Relaxed structures: P4/mmm CoPt(001) on I41/a SrWO4(001)

4 cells of CoPt(001) on 1 of SrWO4(001), with [010] along [100]; the film is strained by +1.2% and +1.2% in the plane and −1.3% along its normal. The learned potential PET-MAD placed the film on the substrate, for up to three pairs of terminations. DFT then relaxed up to 6 Å on each side of the interface, with the rest of the substrate held and the rest of the film rigid, and the same atoms of each slab alone.

The interface (16 Co, 28 O, 16 Pt, 7 Sr and 7 W atoms), relaxed in r2SCAN+rVV10:
74
Lattice="5.4062 0 0 0 5.4062 0 0 0 48" pbc="T T F"
O 4.549 1.18 6.938
O 0.85 4.234 6.937
W 5.401 0.002 7.937
Sr 2.697 2.704 7.889
O 1.288 0.875 8.856
O 4.111 4.533 8.854
O 4.134 1.89 9.843
O 1.267 3.517 9.844
Sr 2.701 0 10.818
W 5.404 2.703 10.806
O 0.777 1.449 11.804
O 4.627 3.958 11.805
O 3.48 1.431 12.804
O 1.926 3.975 12.804
Sr 0 0 13.793
W 2.703 2.703 13.793
O 1.431 1.926 14.781
O 3.975 3.48 14.781
O 3.975 0.777 15.765
O 1.431 4.629 15.765
W 2.703 0 16.753
Sr 0 2.703 16.753
O 1.926 1.272 17.742
O 3.48 4.134 17.742
O 4.629 1.272 18.726
O 0.777 4.134 18.726
W 0 0 19.714
Sr 2.703 2.703 19.714
O 1.272 0.777 20.703
O 4.134 4.629 20.703
O 4.102 1.912 21.657
O 1.304 3.49 21.668
W 5.404 2.697 22.598
Sr 2.702 0.009 22.723
O 0.741 1.422 23.586
O 4.67 3.971 23.599
O 3.426 1.486 24.84
O 2.05 4.1 24.877
Sr 5.35 5.373 25.529
W 2.642 2.722 25.867
O 1.079 1.939 26.397
O 4.056 3.578 26.775
Co 4.052 2.133 28.234
Co 1.521 2.204 28.271
Co 4.085 4.916 28.319
Co 1.469 4.793 28.404
Pt 0.079 0.832 30.041
Pt 2.792 0.854 30.103
Pt 0.081 3.515 30.085
Pt 2.79 3.535 30.169
Co 1.412 2.152 31.945
Co 4.15 4.886 31.943
Co 4.159 2.18 31.955
Co 1.422 4.914 31.963
Pt 0.078 0.831 33.789
Pt 2.781 0.831 33.789
Pt 0.078 3.534 33.789
Pt 2.781 3.534 33.789
Co 1.43 2.183 35.621
Co 4.133 2.183 35.621
Co 1.43 4.886 35.621
Co 4.133 4.886 35.621
Pt 0.078 0.831 37.452
Pt 2.781 0.831 37.452
Pt 0.078 3.534 37.452
Pt 2.781 3.534 37.452
Co 1.43 2.183 39.284
Co 4.133 2.183 39.284
Co 1.43 4.886 39.284
Co 4.133 4.886 39.284
Pt 0.078 0.831 41.116
Pt 2.781 0.831 41.116
Pt 0.078 3.534 41.116
Pt 2.781 3.534 41.116

The strained slab of P4/mmm CoPt(001) alone (16 Co and 16 Pt atoms), relaxed in r2SCAN+rVV10:
32
Lattice="5.4062 0 0 0 5.4062 0 0 0 25.92" pbc="T T F"
Co 1.424 2.174 6.582
Co 4.127 2.174 6.582
Co 1.424 4.877 6.582
Co 4.127 4.877 6.582
Pt 0.072 0.823 8.374
Pt 2.776 0.823 8.374
Pt 0.072 3.526 8.374
Pt 2.776 3.526 8.374
Co 1.424 2.174 10.201
Co 4.127 2.174 10.201
Co 1.424 4.877 10.201
Co 4.127 4.877 10.201
Pt 0.072 0.823 12.044
Pt 2.776 0.823 12.044
Pt 0.072 3.526 12.044
Pt 2.776 3.526 12.044
Co 1.424 2.174 13.876
Co 4.127 2.174 13.876
Co 1.424 4.877 13.876
Co 4.127 4.877 13.876
Pt 0.072 0.823 15.708
Pt 2.776 0.823 15.708
Pt 0.072 3.526 15.708
Pt 2.776 3.526 15.708
Co 1.424 2.174 17.539
Co 4.127 2.174 17.539
Co 1.424 4.877 17.539
Co 4.127 4.877 17.539
Pt 0.072 0.823 19.371
Pt 2.776 0.823 19.371
Pt 0.072 3.526 19.371
Pt 2.776 3.526 19.371

The interface (16 Co, 28 O, 16 Pt, 7 Sr and 7 W atoms), relaxed in r2SCAN+rVV10:
74
Lattice="5.4062 0 0 0 5.4062 0 0 0 48" pbc="T T F"
O 4.549 1.18 6.717
O 0.85 4.234 6.716
W 5.401 0.002 7.717
Sr 2.697 2.704 7.668
O 1.288 0.875 8.636
O 4.111 4.533 8.634
O 4.134 1.89 9.623
O 1.267 3.517 9.624
Sr 2.701 0 10.597
W 5.404 2.703 10.585
O 0.777 1.449 11.584
O 4.627 3.958 11.584
O 3.48 1.431 12.584
O 1.926 3.975 12.584
Sr 0 0 13.572
W 2.703 2.703 13.572
O 1.431 1.926 14.561
O 3.975 3.48 14.561
O 3.975 0.777 15.544
O 1.431 4.629 15.544
W 2.703 0 16.533
Sr 0 2.703 16.533
O 1.926 1.272 17.521
O 3.48 4.134 17.521
O 4.629 1.272 18.505
O 0.777 4.134 18.505
W 0 0 19.494
Sr 2.703 2.703 19.494
O 1.272 0.777 20.482
O 4.134 4.629 20.482
O 4.171 1.917 21.475
O 1.236 3.49 21.476
Sr 2.705 0.001 22.431
W 0.001 2.703 22.492
O 0.849 1.455 23.464
O 4.568 3.957 23.464
O 3.601 1.413 24.336
O 1.823 4.004 24.35
W 2.715 2.706 25.226
Sr 0.008 0.005 25.466
O 1.541 1.867 26.257
O 3.899 3.534 26.256
Pt 4.087 1.331 28.599
Pt 1.384 1.364 28.602
Pt 4.069 4.04 28.602
Pt 1.365 4.073 28.599
Co 0.023 5.405 30.339
Co 2.726 5.405 30.346
Co 0.023 2.703 30.355
Co 2.726 2.702 30.37
Pt 1.376 1.353 32.242
Pt 4.077 4.051 32.242
Pt 4.08 1.347 32.258
Pt 1.373 4.057 32.258
Co 0.023 2.702 34.061
Co 2.727 2.702 34.061
Co 0.023 5.405 34.061
Co 2.727 5.405 34.061
Pt 1.375 1.351 35.893
Pt 4.078 1.351 35.893
Pt 1.375 4.054 35.893
Pt 4.078 4.054 35.893
Co 0.023 2.702 37.724
Co 2.727 2.702 37.724
Co 0.023 5.405 37.724
Co 2.727 5.405 37.724
Pt 1.375 1.351 39.556
Pt 4.078 1.351 39.556
Pt 1.375 4.054 39.556
Pt 4.078 4.054 39.556
Co 0.023 2.702 41.388
Co 2.727 2.702 41.388
Co 0.023 5.405 41.388
Co 2.727 5.405 41.388

The strained slab of P4/mmm CoPt(001) alone (16 Co and 16 Pt atoms), relaxed in r2SCAN+rVV10:
32
Lattice="5.4062 0 0 0 5.4062 0 0 0 25.92" pbc="T T F"
Pt 1.381 1.354 6.582
Pt 4.085 1.354 6.582
Pt 1.381 4.057 6.583
Pt 4.085 4.057 6.582
Co 0.03 0.002 8.329
Co 2.733 0.002 8.329
Co 0.03 2.705 8.329
Co 2.733 2.705 8.329
Pt 1.381 1.354 10.238
Pt 4.084 1.354 10.238
Pt 1.381 4.057 10.238
Pt 4.084 4.057 10.238
Co 0.03 0.002 12.044
Co 2.733 0.002 12.044
Co 0.03 2.705 12.044
Co 2.733 2.705 12.044
Pt 1.381 1.353 13.876
Pt 4.084 1.353 13.876
Pt 1.381 4.056 13.876
Pt 4.084 4.056 13.876
Co 0.03 0.002 15.708
Co 2.733 0.002 15.708
Co 0.03 2.705 15.708
Co 2.733 2.705 15.708
Pt 1.381 1.353 17.539
Pt 4.084 1.353 17.539
Pt 1.381 4.056 17.539
Pt 4.084 4.056 17.539
Co 0.03 0.002 19.371
Co 2.733 0.002 19.371
Co 0.03 2.705 19.371
Co 2.733 2.705 19.371
